Relaxed structures from a DFT study of MoHO2Br adsorbed on Mo(110)

They can include metastable forms and reference structures, such as a clean host or a free molecule. Learned potentials proposed many of the starting structures, and made any amorphous part.

A slab (BrHMo65O2), relaxed in rev-vdW-DF2 with the first 32 atoms held:
69
Lattice="10.9074 0 0 -3.6358 10.2836 0 0 0 22.5" pbc="T T F"
Mo 0 0 6
Mo 2.727 0 6
Mo 5.454 0 6
Mo 8.181 0 6
Mo -0.909 2.571 6
Mo 1.818 2.571 6
Mo 4.545 2.571 6
Mo 7.272 2.571 6
Mo -1.818 5.142 6
Mo 0.909 5.142 6
Mo 3.636 5.142 6
Mo 6.363 5.142 6
Mo -2.727 7.713 6
Mo 0 7.713 6
Mo 2.727 7.713 6
Mo 5.454 7.713 6
Mo 0.909 1.285 8.226
Mo 3.636 1.285 8.226
Mo 6.363 1.285 8.226
Mo 9.089 1.285 8.226
Mo 0 3.856 8.226
Mo 2.727 3.856 8.226
Mo 5.454 3.856 8.226
Mo 8.181 3.856 8.226
Mo -0.909 6.427 8.226
Mo 1.818 6.427 8.226
Mo 4.545 6.427 8.226
Mo 7.272 6.427 8.226
Mo -1.818 8.998 8.226
Mo 0.909 8.998 8.226
Mo 3.636 8.998 8.226
Mo 6.363 8.998 8.226
Mo 2.738 0.007 10.437
Mo 1.831 2.612 10.429
Mo 6.372 5.123 10.446
Mo 5.43 7.68 10.426
Mo -0.002 0.013 10.458
Mo -0.885 2.576 10.496
Mo 4.562 2.573 10.451
Mo 7.291 2.554 10.487
Mo -1.817 5.142 10.482
Mo 3.635 5.144 10.463
Mo 0.896 5.16 10.456
Mo -0.012 7.723 10.478
Mo 2.711 7.7 10.458
Mo 8.161 7.703 10.48
Mo 1.831 10.279 10.466
Mo 4.53 10.281 10.461
Mo 1.023 1.345 12.606
Mo 3.667 1.257 12.607
Mo 6.312 1.35 12.644
Mo 2.739 3.864 12.553
Mo 5.469 3.869 12.619
Mo 8.101 3.97 12.597
Mo -0.819 6.307 12.619
Mo 1.801 6.404 12.627
Mo 4.536 6.445 12.568
Mo 0.854 8.967 12.592
Mo 6.267 8.953 12.587
Mo 9.126 1.275 12.748
Mo -0.046 3.819 12.735
Mo 7.313 6.466 12.719
Mo -1.823 8.967 12.72
Mo 3.665 8.991 12.654
H 1.968 0.291 13.984
O -0.302 2.126 14.046
O 7.588 8.138 14.023
Mo -3.621 10.27 14.373
Br 7.413 0.386 14.823

A slab (BrHMo65O2), relaxed in rev-vdW-DF2 with the first 32 atoms held:
69
Lattice="10.9074 0 0 -3.6358 10.2836 0 0 0 22.5" pbc="T T F"
Mo 0 0 6
Mo 2.727 0 6
Mo 5.454 0 6
Mo 8.181 0 6
Mo -0.909 2.571 6
Mo 1.818 2.571 6
Mo 4.545 2.571 6
Mo 7.272 2.571 6
Mo -1.818 5.142 6
Mo 0.909 5.142 6
Mo 3.636 5.142 6
Mo 6.363 5.142 6
Mo -2.727 7.713 6
Mo 0 7.713 6
Mo 2.727 7.713 6
Mo 5.454 7.713 6
Mo 0.909 1.285 8.226
Mo 3.636 1.285 8.226
Mo 6.363 1.285 8.226
Mo 9.089 1.285 8.226
Mo 0 3.856 8.226
Mo 2.727 3.856 8.226
Mo 5.454 3.856 8.226
Mo 8.181 3.856 8.226
Mo -0.909 6.427 8.226
Mo 1.818 6.427 8.226
Mo 4.545 6.427 8.226
Mo 7.272 6.427 8.226
Mo -1.818 8.998 8.226
Mo 0.909 8.998 8.226
Mo 3.636 8.998 8.226
Mo 6.363 8.998 8.226
Mo 4.534 2.539 10.44
Mo -2.69 7.748 10.416
Mo 0.016 7.727 10.449
Mo 1.83 10.257 10.45
Mo -0.004 0.016 10.459
Mo 2.731 0.006 10.466
Mo -0.913 2.582 10.471
Mo 1.8 2.589 10.476
Mo 7.244 2.554 10.469
Mo 3.639 5.141 10.482
Mo 6.366 5.127 10.474
Mo -1.824 5.164 10.462
Mo 0.893 5.154 10.464
Mo 2.743 7.701 10.466
Mo 5.469 7.709 10.476
Mo 4.535 10.282 10.464
Mo 9.167 1.2 12.588
Mo 0.913 1.29 12.624
Mo 3.644 1.271 12.556
Mo 5.386 3.797 12.637
Mo 2.664 3.865 12.608
Mo -0.896 6.432 12.632
Mo 1.805 6.434 12.589
Mo 7.322 6.578 12.625
Mo -1.801 9.01 12.568
Mo 0.933 9.01 12.603
Mo 3.643 8.998 12.604
Mo 6.345 9.041 12.621
Mo 6.396 1.291 12.7
Mo 0 3.803 12.657
Mo 8.174 3.803 12.686
Mo 4.489 6.388 12.736
O 6.702 2.898 14.009
O 4.751 5.026 14.252
Mo 6.742 5.084 14.43
H 7.075 6.922 14.501
Br -1.368 4.827 14.879

A slab (BrHMo65O2), relaxed in rev-vdW-DF2 with the first 32 atoms held:
69
Lattice="10.9074 0 0 -3.6358 10.2836 0 0 0 22.5" pbc="T T F"
Mo 0 0 6
Mo 2.727 0 6
Mo 5.454 0 6
Mo 8.181 0 6
Mo -0.909 2.571 6
Mo 1.818 2.571 6
Mo 4.545 2.571 6
Mo 7.272 2.571 6
Mo -1.818 5.142 6
Mo 0.909 5.142 6
Mo 3.636 5.142 6
Mo 6.363 5.142 6
Mo -2.727 7.713 6
Mo 0 7.713 6
Mo 2.727 7.713 6
Mo 5.454 7.713 6
Mo 0.909 1.285 8.226
Mo 3.636 1.285 8.226
Mo 6.363 1.285 8.226
Mo 9.089 1.285 8.226
Mo 0 3.856 8.226
Mo 2.727 3.856 8.226
Mo 5.454 3.856 8.226
Mo 8.181 3.856 8.226
Mo -0.909 6.427 8.226
Mo 1.818 6.427 8.226
Mo 4.545 6.427 8.226
Mo 7.272 6.427 8.226
Mo -1.818 8.998 8.226
Mo 0.909 8.998 8.226
Mo 3.636 8.998 8.226
Mo 6.363 8.998 8.226
Mo 8.204 0.033 10.426
Mo 0.875 5.114 10.428
Mo 3.633 5.129 10.437
Mo -3.615 10.281 10.445
Mo 5.452 0.015 10.461
Mo 1.822 2.553 10.451
Mo 4.554 2.56 10.466
Mo 7.278 2.59 10.458
Mo 9.996 2.571 10.463
Mo 6.35 5.149 10.478
Mo 9.069 5.148 10.456
Mo -2.726 7.712 10.481
Mo 0.004 7.688 10.496
Mo 2.713 7.71 10.458
Mo 5.457 7.734 10.481
Mo -0.886 10.271 10.487
Mo 0.904 1.266 12.619
Mo 3.558 1.312 12.644
Mo 9.07 1.287 12.568
Mo -0.003 3.842 12.553
Mo 2.767 3.838 12.607
Mo 5.464 3.919 12.592
Mo 8.2 3.88 12.627
Mo 1.8 6.301 12.607
Mo 7.416 6.384 12.619
Mo -1.951 9.036 12.598
Mo 3.646 9.102 12.587
Mo 6.381 1.262 12.654
Mo 4.574 6.441 12.72
Mo -0.887 6.482 12.735
Mo 6.34 8.945 12.718
Mo 0.93 8.969 12.751
H 3.108 5.756 13.984
O 0.621 7.29 14.047
O 4.854 8.128 14.023
Mo 2.744 7.705 14.372
Br 4.837 0.587 14.821

A slab (BrHMo65O2), relaxed in rev-vdW-DF2 with the first 32 atoms held:
69
Lattice="10.9074 0 0 -3.6358 10.2836 0 0 0 22.5" pbc="T T F"
Mo 0 0 6
Mo 2.727 0 6
Mo 5.454 0 6
Mo 8.181 0 6
Mo -0.909 2.571 6
Mo 1.818 2.571 6
Mo 4.545 2.571 6
Mo 7.272 2.571 6
Mo -1.818 5.142 6
Mo 0.909 5.142 6
Mo 3.636 5.142 6
Mo 6.363 5.142 6
Mo -2.727 7.713 6
Mo 0 7.713 6
Mo 2.727 7.713 6
Mo 5.454 7.713 6
Mo 0.909 1.285 8.226
Mo 3.636 1.285 8.226
Mo 6.363 1.285 8.226
Mo 9.089 1.285 8.226
Mo 0 3.856 8.226
Mo 2.727 3.856 8.226
Mo 5.454 3.856 8.226
Mo 8.181 3.856 8.226
Mo -0.909 6.427 8.226
Mo 1.818 6.427 8.226
Mo 4.545 6.427 8.226
Mo 7.272 6.427 8.226
Mo -1.818 8.998 8.226
Mo 0.909 8.998 8.226
Mo 3.636 8.998 8.226
Mo 6.363 8.998 8.226
Mo 5.451 0.015 10.441
Mo 8.214 0.027 10.433
Mo 4.547 2.569 10.449
Mo 0.877 5.118 10.443
Mo 3.639 5.128 10.448
Mo -0.909 2.572 10.47
Mo 1.823 2.56 10.468
Mo 7.266 2.583 10.466
Mo 9.068 5.147 10.45
Mo 6.345 5.151 10.475
Mo -2.727 7.713 10.481
Mo 0.003 7.697 10.495
Mo 2.722 7.712 10.466
Mo 5.455 7.73 10.483
Mo -3.615 10.28 10.452
Mo -0.892 10.275 10.477
Mo 3.647 1.232 12.605
Mo 0.896 1.267 12.618
Mo 6.334 1.302 12.603
Mo 9.095 1.29 12.563
Mo -0.015 3.848 12.564
Mo 2.756 3.833 12.593
Mo 5.452 3.9 12.61
Mo 8.195 3.881 12.619
Mo 1.825 6.31 12.594
Mo 7.409 6.386 12.612
Mo -1.959 9.045 12.609
Mo 3.597 9.118 12.585
Mo 4.588 6.433 12.724
Mo -0.892 6.48 12.731
Mo 6.329 8.945 12.72
Mo 0.901 8.983 12.728
H 3.121 5.952 14.035
O 0.601 7.31 13.986
O 4.813 8.151 13.996
Mo 2.713 7.788 14.464
Br 2.324 8.755 16.681
